Relaxed structures: Ir3Co on amorphous HfSiO4

The learned potential PET-MAD made the oxide and the electrode by melting and quenching. DFT then relaxed the atoms toward forces of 0.1 eV/Å.

A periodic stack of oxide and electrode (Co23Hf19Ir68O76Si19), relaxed in r2SCAN:
205
Lattice="10.5 0 0 0 10.5 0 0 0 27.9857" pbc="T T T"
O 5.05 3.099 0.204
O 3.583 0.782 0.302
O 1.096 9.686 0.304
Hf 7.506 6.533 0.361
O 3.708 8.474 0.56
O 9.007 2.956 0.886
O 8.317 0.023 1.2
O 3.517 4.772 1.417
Si 5.042 4.104 1.457
O 6.145 5.316 1.454
Hf 0.04 6.861 1.557
O 2.145 6.733 1.81
O 8.85 5.856 1.914
Si 1.034 9.86 1.901
O 7.111 7.743 2.201
Si 3.911 8.961 2.151
Hf 9.091 1.717 2.286
O 5.172 9.958 2.317
O 0.847 4.608 2.357
O 10.425 8.754 2.415
O 0.462 0.797 2.493
Si 2.334 5.253 2.491
O 2.5 9.677 2.531
Hf 7.079 9.695 2.606
O 5.285 3.305 2.83
O 4.232 7.635 3.009
O 7.268 1.534 3.23
Hf 6.98 6.099 3.494
O 0.302 6.669 3.648
O 7.6 4.094 3.782
O 9.949 2.663 3.89
Si 6.479 2.86 3.863
Hf 9.876 4.841 3.909
O 2.942 5.138 3.969
O 8.229 9.392 4.153
Hf 9.78 8.223 4.54
Hf 0.941 1.424 4.588
O 8.589 6.446 4.611
O 0.805 9.874 4.757
O 5.718 6.328 4.885
O 3.706 9.398 4.944
O 2.711 1.982 4.999
Hf 4.059 7.406 4.994
O 5.765 2.656 5.284
O 0.706 4.566 5.353
Si 2.22 5.142 5.511
O 2.38 6.715 5.822
Hf 4.082 2.486 6.378
O 3.202 4.271 6.414
Si 0.741 9.786 6.436
O 10.148 8.611 6.487
Si 3.822 9.682 6.523
O 0.452 0.923 6.569
O 4.721 8.339 6.84
O 4.361 0.596 6.967
O 2.22 9.469 7.08
Co 0.712 2.09 8.078
Co 5.598 7.681 8.352
Co 1.887 9.048 8.966
Ir 2.751 2.398 9.274
Ir 9.494 6.143 9.445
Ir 0.943 4.242 9.482
Ir 7.639 7.897 9.485
Ir 3.587 7.53 9.559
Ir 9.537 1.951 9.678
Ir 7.178 4.781 9.722
Co 1.35 6.685 9.71
Co 0.822 0.336 9.913
Ir 5.189 3.027 9.876
Ir 3.418 5.022 9.93
Ir 10.057 8.7 9.867
Ir 7.895 10.408 10.176
Ir 3.355 0.141 10.368
Co 5.612 6.485 10.43
Ir 5.48 9.09 10.39
Ir 7.401 2.482 10.896
Ir 9.401 4.19 11.108
Co 5.523 0.913 11.223
Ir 1.875 8.655 11.349
Ir 0.877 2.38 11.375
Co 7.899 6.279 11.425
Ir 10.468 6.771 11.823
Co 9.965 0.331 11.856
Ir 3.477 2.356 11.917
Ir 5.028 4.513 12.043
Ir 8.536 8.672 12.016
Ir 1.959 4.737 12.086
Ir 3.667 6.803 12.053
Co 1.836 0.356 12.491
Co 4.037 9.35 12.471
Ir 6.145 7.829 12.593
Ir 7.618 0.561 12.65
Ir 7.53 4.242 12.957
Ir 9.404 2.44 13.178
Co 0.188 8.927 13.167
Ir 5.771 2.284 13.419
Ir 10.375 4.905 13.6
Ir 8.411 6.762 13.786
Ir 1.562 2.707 13.911
Ir 1.647 6.929 13.857
Ir 3.71 0.814 14.001
Co 3.508 5.205 13.971
Ir 5.856 9.959 14.143
Ir 5.879 5.766 14.21
Co 2.249 9.381 14.411
Ir 0.105 0.547 14.501
Ir 4.197 7.724 14.472
Ir 8.527 9.426 14.601
Ir 7.888 1.503 15.219
Co 8.807 3.937 15.151
Co 6.62 7.854 15.152
Ir 3.79 3.122 15.28
Ir 6.378 3.63 15.555
Ir 1.739 4.871 15.634
Ir 0.325 8.677 15.676
Ir 9.991 6.184 15.812
Ir 2.191 1.01 16.019
Co 5.417 1.32 15.957
Co 7.574 5.857 16.041
Ir 0.145 2.672 16.211
Co 2.38 7.402 16.209
Ir 4.341 5.605 16.318
Ir 4.045 9.616 16.25
Ir 6.798 9.882 16.653
Ir 9.407 0.067 16.945
Ir 8.556 7.922 17.105
Ir 8.214 3.123 17.376
Co 4.823 3.148 17.52
Ir 5.981 7.362 17.51
Ir 2.38 3.209 17.614
Co 1.937 9.524 17.554
Co 8.995 5.5 17.923
Ir 0.443 7.705 18.015
Ir 3.717 0.974 18.146
Ir 6.454 4.964 18.088
Ir 1.388 5.534 18.184
Ir 3.526 7.499 18.243
Ir 0.956 1.238 18.332
Ir 6.354 1.288 18.452
Ir 10.411 3.591 18.688
Ir 5.17 9.454 18.71
Ir 3.852 4.994 18.859
Ir 7.757 9.581 18.996
Ir 8.902 1.438 19.208
Ir 10.383 9.73 19.338
Co 8.079 3.943 19.618
Ir 5.679 3.21 19.776
Hf 6.662 6.479 20.404
O 4.764 5.679 20.64
O 8.007 8.067 20.584
O 7.883 5.069 21.276
O 9.869 9.814 21.496
Si 9.017 8.463 21.818
Hf 10.142 1.34 21.998
O 10.1 7.313 22.041
O 1.356 2.253 22.125
O 8.765 2.693 22.276
O 5.933 7.138 22.289
Hf 3.763 5.714 22.387
O 1.872 6.145 22.421
O 3.569 3.794 22.504
Si 8.555 4.265 22.543
O 10.033 4.847 22.844
Si 0.356 6.23 22.95
Si 2.631 2.583 23.066
O 8.061 8.588 23.11
O 3.481 1.227 23.274
Si 6.473 8.256 23.348
O 5.644 9.629 23.3
O 6.151 2.214 23.805
O 7.537 4.487 23.794
O 10.197 0.766 23.942
O 4.194 6.24 24.233
Hf 5.02 0.718 24.318
O 2.145 3.113 24.535
O 0.298 6.645 24.525
Si 6.675 3.438 24.702
O 6.438 7.765 24.928
Si 0.056 0.335 25.432
O 5.44 4.259 25.393
Si 4.441 5.487 25.608
O 1.634 0.277 25.765
O 9.982 9.269 25.785
O 7.619 2.859 25.868
O 4.516 1.608 26.038
Si 1.937 3.705 25.997
O 4.61 9.437 25.988
O 7.111 10.169 25.975
O 2.863 5.099 26.141
Si 6.116 8.849 26.093
O 0.366 3.908 26.232
Hf 0.279 7.431 26.264
O 2.196 7.946 26.447
O 9.636 1.045 26.636
Hf 9.104 3.429 26.953
O 4.799 6.33 26.961
O 8.329 5.263 27.146
Hf 2.859 9.894 27.062
O 2.548 2.865 27.231
Hf 8.588 9.803 27.258
Si 3.972 2.102 27.452
O 6.8 8.296 27.49
O 0.887 6.214 27.758
Hf 2.969 6.668 27.846
O 9.3 7.82 27.914

A periodic stack of oxide and electrode (Co23Hf19Ir68O76Si19), relaxed in r2SCAN:
205
Lattice="10.5 0 0 0 10.5 0 0 0 26.7722" pbc="T T T"
O 4.738 3.886 -0.002
O 6.731 5.55 0.071
O 2.7 8.427 0.099
Si 6.356 3.975 0.227
Si 3.136 4.135 0.18
Si 2.284 9.994 0.213
O 2.603 5.676 0.312
O 6.532 8.262 0.329
Si 9.806 0.066 0.694
O 5.988 0.461 0.85
O 9.904 6.59 0.982
Si 3.064 7.084 0.996
O 4.651 6.845 1.131
O 0.902 10.23 1.124
O 3.278 0.371 1.174
O 8.867 9.382 1.187
O 2.794 3.375 1.577
O 6.958 3.421 1.612
O 9.664 1.314 1.741
O 10.013 3.817 1.763
Si 4.723 0.539 1.904
Hf 7.042 9.318 1.911
O 2.338 7.29 2.395
Hf 10.296 5.543 2.589
Hf 8.516 2.889 2.686
O 4.943 9.668 2.821
O 4.755 1.768 2.9
Hf 0.865 1.104 2.952
Si 2.747 3.728 3.143
O 7.561 0.565 3.215
O 6.876 7.853 3.214
O 1.645 4.892 3.323
O 2.285 2.302 3.828
O 8.817 4.754 3.785
O 4.078 4.092 3.996
O 10.017 2.112 4.136
O 0.802 10.146 4.078
Hf 2.404 6.697 4.334
O 0.281 6.807 4.344
O 4.439 6.991 4.476
O 7.332 2.746 4.614
Si 7.269 1.073 4.72
Si 7.048 7.443 4.747
Hf 4.532 9.117 4.757
Hf 4.255 1.976 4.855
O 8.554 7.886 5.08
O 5.8 0.621 5.22
O 6.694 5.898 5.17
O 2.655 8.473 5.188
O 3.331 0.28 5.328
Si 9.92 7.276 5.642
Si 9.796 1.719 5.723
Hf 8.121 4.475 5.721
O 6.193 8.474 5.727
O 8.494 0.711 5.756
Hf 4.616 5.257 5.846
O 2.735 5.564 5.93
Hf 1.482 9.883 6.011
O 0.609 1.136 6.363
O 4.501 3.246 6.393
O 9.446 5.92 6.449
O 9.424 3.103 6.489
O 0.233 8.374 6.473
Ir 6.322 7.931 7.788
Ir 6.738 4.45 8.189
Co 8.642 6.078 8.173
Co 8.939 2.934 8.321
Ir 2.371 0.044 8.552
Ir 4.456 3.387 8.566
Ir 4.506 6.136 8.566
Ir 8.791 0.459 8.761
Ir 4.247 8.923 8.846
Co 4.575 0.888 8.995
Ir 6.756 2.084 9.106
Ir 8.486 8.349 9.118
Ir 0.39 9.015 9.109
Ir 2.458 4.803 9.531
Ir 2.404 7.381 9.536
Ir 6.52 9.994 9.461
Ir 0.184 6.126 9.623
Ir 0.31 3.399 9.735
Ir 6.723 6.485 9.799
Co 0.478 0.892 9.93
Ir 2.57 2.188 9.851
Ir 8.432 4.474 10.178
Co 8.744 2.043 10.662
Co 2.218 9.681 10.842
Co 4.994 2.165 10.887
Ir 4.722 4.692 10.944
Co 4.5 7.347 11.124
Ir 9.203 10.043 11.121
Ir 4.613 9.943 11.242
Ir 8.812 6.764 11.297
Ir 0.488 8.074 11.471
Co 2.137 6.201 11.659
Ir 6.891 8.565 11.676
Ir 6.897 0.684 11.895
Ir 6.98 3.398 11.992
Ir 10.403 4.693 12.02
Ir 0.321 2.149 12.12
Ir 2.423 3.838 12.093
Ir 2.902 1.262 12.23
Ir 6.445 6.064 12.339
Ir 0.761 10.214 12.841
Ir 2.623 8.336 13.054
Ir 3.995 5.907 13.249
Ir 4.65 3.108 13.256
Co 5.006 8.408 13.346
Co 8.97 0.668 13.427
Ir 9.103 8.504 13.398
Co 4.869 0.482 13.498
Co 9.004 3.204 13.571
Ir 0.655 6.633 13.565
Ir 8.73 5.75 13.662
Ir 6.784 1.891 14.2
Ir 6.971 9.77 14.233
Co 2.529 2.805 14.417
Ir 6.637 4.477 14.383
Co 6.952 7.243 14.462
Ir 2.634 0.195 14.608
Ir 0.419 1.631 14.728
Ir 0.68 4.358 14.772
Ir 0.847 8.786 15.067
Ir 2.265 6.492 15.412
Co 4.545 1.832 15.532
Ir 4.246 4.469 15.47
Ir 4.771 7.088 15.533
Ir 4.737 9.68 15.574
Co 9.074 9.79 15.632
Ir 8.708 1.798 15.832
Co 8.772 4.393 15.751
Ir 9.06 7.208 15.769
Ir 2.259 1.78 16.718
Ir 6.634 3.249 16.742
Ir 6.869 5.874 16.663
Ir 6.855 8.446 16.725
Ir 6.636 0.607 16.77
Co 0.016 5.67 16.945
Co 0.04 0.508 17.118
Ir 0.033 3.082 17.125
Ir 2.198 4.465 17.096
Ir 2.225 9.612 17.152
Ir 0.001 8.402 17.476
Ir 4.26 0.537 17.827
Ir 4.241 3.11 17.799
Ir 4.403 5.721 17.77
Ir 4.389 8.382 17.801
Ir 2.189 7.079 17.867
Ir 8.548 4.459 18.094
Ir 8.549 9.807 18.057
Co 8.557 1.759 18.276
Co 6.24 4.543 18.814
Co 6.25 9.786 18.788
Ir 6.118 1.925 19.06
Hf 0.129 3.05 19.756
O 9.359 4.572 20.084
O 9.353 1.583 20.152
O 8.728 7.156 20.401
O 6.707 5.221 20.58
Si 8.279 5.603 20.748
O 1.7 2.629 20.829
O 5.844 2.574 21.076
O 7.302 0.534 21.529
Si 8.718 1.354 21.67
Hf 5.307 4.579 22.034
Si 9.274 7.343 21.958
Si 6.002 1.327 22.144
O 8.526 2.863 22.234
O 0.357 7.387 22.152
O 4.662 0.448 22.293
Si 2.223 2.981 22.329
O 8.7 5.799 22.34
O 3.746 3.447 22.387
O 9.7 0.527 22.605
O 4.415 6.241 22.7
O 8.517 8.514 22.738
O 1.274 4.194 22.853
O 1.489 9.792 23.17
O 2.048 1.722 23.383
O 6.025 8.241 23.354
O 6.485 4.573 23.51
O 6.494 1.847 23.64
Hf 3.315 0.05 23.697
Si 4.752 7.366 23.798
Hf 1.368 7.882 23.756
O 3.448 8.376 23.852
Si 7.488 8.533 23.997
Hf 8.072 3.566 24.065
Hf 0.238 0.611 24.265
O 10.023 2.547 24.462
Hf 0.715 4.163 24.707
O 7.41 9.967 24.732
O 0.945 6.197 24.898
O 7.931 7.378 25.019
O 10.498 8.544 25.001
O 9.265 4.909 25.083
O 4.591 0.409 25.174
O 4.997 6.829 25.312
O 1.998 0.123 25.545
Hf 6.372 0.907 25.491
O 2.243 3.505 25.787
Hf 9.658 6.829 25.812
O 7.039 2.96 25.868
O 9.639 0.499 25.969
Si 5.793 6.892 26.733

A periodic stack of oxide and electrode (Co23Hf19Ir68O76Si19), relaxed in r2SCAN:
205
Lattice="10.5 0 0 0 10.5 0 0 0 26.4042" pbc="T T T"
O 9.443 8.632 0.228
O 4.602 0.349 0.289
O 6.761 1.6 0.291
O 9.812 0.942 0.384
Hf 6.347 3.625 0.37
O 5.841 7.24 0.441
O 2.435 9.035 0.758
O 6.814 9.577 0.89
O 4.617 4.861 1.004
Si 5.992 0.453 1.158
Hf 2.779 0.747 1.195
O 9.595 6.453 1.429
O 2.719 6.669 1.372
O 0.832 4.318 1.622
Si 6.246 8.227 1.635
O 3.239 2.553 1.723
Si 9.903 1.11 1.993
Hf 2.718 4.461 1.978
O 7.017 4.326 2.219
Hf 9.537 4.511 2.348
O 1.004 0.899 2.415
O 9.353 2.54 2.473
O 7.416 7.667 2.538
Hf 9.224 8.386 2.533
O 4.945 8.628 2.488
O 9.125 10.339 2.61
O 5.798 0.751 2.702
Hf 2.867 8.171 2.712
O 3.15 10.231 3.038
O 0.886 8.322 3.24
O 5.314 6.006 3.587
Si 6.287 4.656 3.696
O 2.655 4.624 3.91
O 10.111 5.259 4.035
Hf 5.138 10.163 4.246
O 5.488 3.382 4.285
Hf 1.885 0.677 4.407
O 3.508 7.673 4.521
O 9.243 8.316 4.518
O 1.373 2.485 4.743
O 7.458 5.093 4.703
Si 4.983 7.042 4.838
Si 0.31 8.428 4.833
O 5.901 8.41 5.06
O 3.736 0.829 5.204
Si 2.17 3.805 5.238
O 6.294 0.742 5.433
O 0.891 9.811 5.41
Si 0.017 5.659 5.549
O 0.778 7.103 5.607
Hf 5.119 2.377 6.016
O 1.107 4.631 6.124
O 3.378 3.407 6.217
O 5.197 6.149 6.169
Hf 7.246 5.522 6.646
O 9.265 5.65 6.562
O 6.361 3.72 6.992
Ir 7.019 8.298 7.111
Ir 7.107 0.389 7.323
Co 9.11 7.094 7.853
Co 5.181 6.929 7.972
Ir 2.969 8.4 8.051
Co 9.324 1.129 8.157
Co 7.234 2.736 8.434
Co 5.366 4.567 8.444
Co 0.823 9.683 8.474
Co 3.057 0.204 8.609
Ir 3.246 3.137 8.598
Ir 0.902 7.08 8.573
Ir 8.856 9.304 8.664
Ir 5.152 1.389 8.775
Ir 3.144 5.756 8.805
Ir 0.877 4.363 8.988
Ir 1.024 1.729 9.068
Ir 5.307 9.348 9.11
Ir 7.17 7.403 9.454
Ir 7.453 0.68 9.831
Ir 7.402 4.789 9.813
Ir 9.336 2.861 9.917
Ir 9.573 6.085 10.139
Co 9.886 0.349 10.403
Co 10.458 8.403 10.4
Ir 5.097 5.986 10.493
Ir 3.414 8.035 10.47
Co 3.169 1.75 10.595
Ir 4.949 3.364 10.578
Ir 1.826 10.179 10.607
Ir 1.608 6.058 10.91
Co 8.299 8.861 11.106
Ir 1.206 3.296 11.263
Ir 5.457 0.53 11.443
Ir 7.245 2.735 11.564
Ir 5.765 8.373 11.591
Ir 7.566 6.493 11.959
Ir 9.254 4.423 12.152
Co 1.661 8.148 12.205
Ir 3.301 4.583 12.263
Ir 7.835 0.356 12.514
Ir 9.916 1.899 12.514
Ir 3.582 9.61 12.551
Ir 10.285 9.751 12.626
Ir 5.835 4.713 12.658
Co 3.784 6.987 12.685
Ir 10.037 6.99 12.66
Ir 1.925 1.205 12.792
Ir 4.618 2.388 13.011
Ir 0.945 4.869 13.339
Ir 8.107 8.513 13.613
Ir 5.826 9.826 13.883
Ir 7.829 2.507 14.038
Co 6.085 7.032 13.955
Ir 7.799 5.164 14.279
Ir 2.529 3.124 14.443
Ir 1.748 7.008 14.427
Ir 1.804 9.516 14.407
Ir 3.99 5.495 14.699
Ir 10.494 0.704 14.816
Ir 3.64 0.779 14.768
Co 5.8 3.719 14.874
Ir 4.057 8.113 14.913
Ir 10.222 3.27 14.992
Co 10.106 8.438 14.985
Co 9.997 5.991 15.103
Ir 7.986 0.184 15.206
Co 5.915 1.46 15.17
Ir 7.958 7.224 15.828
Ir 1.565 4.948 15.993
Ir 7.797 3.566 16.413
Ir 5.936 5.641 16.435
Ir 5.846 9.702 16.543
Ir 1.828 1.511 16.555
Ir 4.016 3.272 16.567
Co 1.977 7.426 16.832
Ir 3.106 9.704 16.77
Ir 0.558 9.613 16.946
Ir 9.603 1.584 17.079
Co 3.508 5.5 17.233
Co 4.527 1.124 17.28
Ir 10.053 7.173 17.308
Ir 8.533 9.487 17.325
Ir 10.076 4.421 17.41
Ir 4.437 7.624 17.425
Ir 7.006 1.297 17.477
Co 1.757 3.421 17.936
Co 6.061 3.69 18.049
Ir 7.932 5.538 18.141
Ir 6.833 7.721 18.053
Ir 8.33 3.068 18.879
Si 4.055 2.283 19.061
O 2.49 2.518 19.591
O 4.883 3.652 19.622
O 3.82 9.05 20.087
O 4.684 1.367 20.476
O 2.251 6.727 20.702
O 7.569 2.995 20.842
Si 3.555 7.662 20.826
O 4.91 6.777 20.939
O 10.345 2.136 21.33
Hf 5.616 3.045 21.394
Hf 1.752 2.399 21.496
Hf 4.352 10.248 21.604
O 1.565 4.349 21.702
O 2.356 0.391 21.949
Si 1.645 5.893 21.979
O 7.365 6.364 22.019
O 6.132 9.426 22.125
O 8.464 0.158 22.151
Si 5.799 6.356 22.224
Hf 8.663 2.097 22.28
O 3.356 8.361 22.371
O 5.464 4.775 22.503
O 0.254 6.511 22.47
O 3.785 2.918 22.583
O 6.376 1.86 22.934
Si 7.552 9.554 22.88
O 2.806 6.031 23.23
Hf 8.953 6.363 23.21
O 8.481 8.319 23.333
O 8.871 4.125 23.482
O 1.411 2.063 23.607
O 5.17 7.117 23.559
O 4.172 0.138 23.776
Si 3.562 7.439 23.765
Hf 2.055 0.053 23.901
Hf 4.137 4.159 24.043
O 0.236 9.975 24.323
O 8.829 1.803 24.419
O 7.24 10.152 24.46
Hf 5.702 1.017 24.61
O 2.676 8.501 24.71
Si 9.101 3.349 24.911
Si 1.496 2.725 25.087
O 5.074 2.807 25.232
O 9.053 6.352 25.183
O 2.584 3.883 25.253
O 5.778 5.136 25.283
Hf 9.171 10.291 25.368
O 0.106 3.409 25.486
O 3.644 6.647 25.53
O 1.992 1.288 25.787
O 0.94 7.025 25.93
O 8.172 3.866 26.13
Si 4.956 6.04 26.335
Si 9.877 7.065 26.339
Si 2.387 7.639 26.282

A periodic stack of oxide and electrode (Co23Hf19Ir68O76Si19), relaxed in r2SCAN:
205
Lattice="10.5 0 0 0 10.5 0 0 0 27.489" pbc="T T T"
O 9.082 3.622 0.073
O 3.631 10.082 0.074
Si 8.698 8.913 0.315
O 1.751 3.171 0.464
O 5.353 7.806 0.53
O 8.386 0.011 0.572
Hf 7.327 4.271 0.706
O 1.058 0.434 0.967
O 4.156 1.903 1.123
Hf 10.469 4.441 1.132
O 2.449 8.004 1.263
O 6.957 2.256 1.58
O 8.473 8.028 1.639
Si 7.43 0.671 1.686
Hf 4.569 9.059 1.809
Hf 2.039 1.779 1.95
O 6.059 10.358 1.915
O 8.633 5.149 1.995
O 5.637 4.576 2.066
O 0.474 6.351 2.403
O 0.26 2.861 2.494
Si 1.83 7.274 2.612
O 3.162 10.396 2.724
Hf 5.185 2.702 2.808
O 8.375 0.608 3.066
Hf 8.884 6.824 3.147
O 3.067 6.38 3.18
O 3.191 3.032 3.323
O 5.194 8.104 3.423
O 1.34 8.631 3.474
Hf 5.02 5.961 3.662
O 7.022 6.47 3.911
O 1.416 0.992 4.031
Si 2.17 9.975 3.955
Hf 9.86 2.182 4.201
O 8.544 8.599 4.239
O 5.205 1.383 4.27
O 8.116 3.053 4.464
Si 8.425 10.187 4.455
O 5.629 4.038 4.569
O 9.557 5.974 5.012
O 9.558 0.496 5.233
Hf 2.533 2.771 5.214
Hf 6.497 8.113 5.214
O 6.991 10.182 5.215
O 0.554 3.376 5.28
O 2.965 9.622 5.302
Si 6.933 3.569 5.454
O 4.84 6.773 5.559
O 1.74 7.085 5.79
Hf 5.357 0.722 6.099
O 2.77 4.495 6.06
Hf 0.899 5.406 6.142
O 7.554 4.734 6.374
Si 8.581 5.987 6.364
Hf 3.364 7.974 6.427
O 3.598 1.677 6.451
O 6.522 2.349 6.482
O 7.721 7.32 6.558
O 5.226 9.164 6.576
O 9.803 5.759 7.422
Ir 0.821 2.569 8.251
Ir 2.411 4.714 8.305
Ir 3.558 2.26 8.439
Co 8.902 2.833 8.486
Co 5.317 8.882 8.493
Ir 6.494 2.411 8.687
Ir 2.781 8.811 8.933
Ir 9.503 0.679 9.331
Ir 10.307 4.772 9.297
Ir 4.864 4.25 9.39
Ir 4.115 6.666 9.446
Ir 6.731 6.994 9.39
Co 1.527 6.734 9.455
Ir 8.324 8.928 9.516
Co 6.7 0.288 9.595
Ir 1.746 0.622 9.567
Ir 7.614 4.599 9.653
Ir 4.281 0.247 9.865
Ir 0.374 8.9 9.898
Ir 9.151 6.706 10.572
Ir 0.776 2.927 10.744
Co 8.626 2.398 10.778
Ir 2.535 4.945 10.854
Ir 5.222 8.659 10.872
Ir 3.604 2.504 11.074
Co 6.207 3.028 11.061
Ir 8.099 0.031 11.537
Ir 6.147 5.721 11.585
Ir 0.257 0.463 11.693
Ir 2.538 9.439 11.663
Co 7.275 8.175 11.789
Ir 1.034 7.251 11.858
Co 8.325 4.321 11.954
Co 0.081 5.016 11.979
Ir 5.538 0.768 12.114
Ir 3.774 6.95 12.073
Co 9.629 8.645 12.324
Co 1.999 3.273 12.802
Ir 4.295 4.375 12.823
Ir 10.054 2.723 12.951
Ir 2.991 1.014 13.135
Ir 7.476 2.258 13.065
Ir 8.495 6.469 13.102
Co 2.16 5.552 13.347
Ir 4.352 9.242 13.516
Co 0.891 9.784 13.741
Ir 5.982 7.184 13.773
Ir 6.941 9.617 13.802
Ir 9.19 0.429 13.906
Ir 6.801 4.58 13.894
Co 2.321 7.864 13.857
Co 0.23 6.509 14.217
Ir 5.119 2.223 14.314
Co 1.175 1.782 14.644
Co 0.582 4.199 14.74
Ir 9.252 8.397 14.747
Ir 3.015 3.561 15.019
Co 8.779 5.155 15.25
Co 7.144 1.276 15.277
Ir 9.255 2.62 15.449
Ir 4.883 5.398 15.401
Ir 2.644 10.065 15.377
Co 4.189 7.857 15.586
Ir 2.298 6.096 15.656
Co 1.032 8.229 15.783
Ir 5.227 10.236 15.784
Ir 0.062 0.036 15.995
Ir 7.376 7.058 16.047
Ir 6.941 3.685 16.296
Ir 7.771 9.711 16.367
Ir 3.629 1.629 16.666
Ir 9.812 6.969 17.004
Ir 1.308 2.928 17.057
Ir 9.639 4.332 17.326
Ir 3.508 4.338 17.499
Co 3.487 9.323 17.608
Ir 7.393 1.487 17.66
Ir 5.718 8.277 17.659
Ir 5.925 5.573 17.804
Ir 3.592 6.902 17.769
Ir 1.259 5.511 17.897
Ir 9.795 1.668 17.97
Ir 1.61 0.303 18.069
Ir 9.811 9.506 18.141
Ir 1.401 8.131 18.176
Ir 5.147 0.406 18.446
Ir 5.462 2.973 18.364
Co 7.69 4.099 18.627
Ir 7.845 6.941 18.618
Ir 7.467 9.588 18.912
Ir 3.094 2.226 19.045
O 0.191 4.82 20.435
O 2.601 3.392 20.818
O 8.135 4.122 20.803
O 8.518 6.768 20.761
Si 9.243 5.313 21.035
O 7.485 9.661 20.99
Si 1.451 4.391 21.412
O 5.229 0.617 21.524
O 5.706 3.539 21.619
O 7.662 1.701 21.745
Hf 4.187 2.345 21.754
Si 6.779 0.356 21.862
Si 7.265 3.261 21.916
O 2.087 5.778 21.957
Hf 7.662 8.037 22.181
O 9.537 5.404 22.604
O 0.878 3.548 22.694
O 5.98 7.284 22.8
O 1.915 8.309 22.81
O 2.212 1.352 23.198
Si 2.083 6.767 23.238
O 7.023 10.048 23.306
O 7.676 3.689 23.42
O 3.407 3.514 23.506
O 9.014 7.736 23.555
Si 1.895 2.871 23.748
O 5.419 1.91 23.834
Hf 2.367 9.932 23.829
Si 9.678 6.294 23.935
O 3.565 6.605 23.948
Si 5.172 6.735 24.099
O 0.79 6.389 24.218
O 4.225 9.704 24.228
O 5.826 5.214 24.346
Hf 5.742 0.231 24.757
Si 7.354 4.545 24.756
O 8.628 5.539 24.973
Hf 4.704 3.411 25.141
O 1.408 3.147 25.257
O 5.602 7.549 25.415
O 1.612 9.732 25.523
O 6.716 3.582 25.924
O 3.886 1.762 25.969
O 3.443 4.457 26.238
Si 1.91 4.047 26.568
O 5.913 0.577 26.723
O 7.61 8.434 26.679
Si 6.373 7.391 26.866
O 0.898 5.228 26.999
O 6.893 5.894 27.135
Si 4.421 0.962 27.281
O 10.203 8.693 27.307
Hf 1.537 9.366 27.469
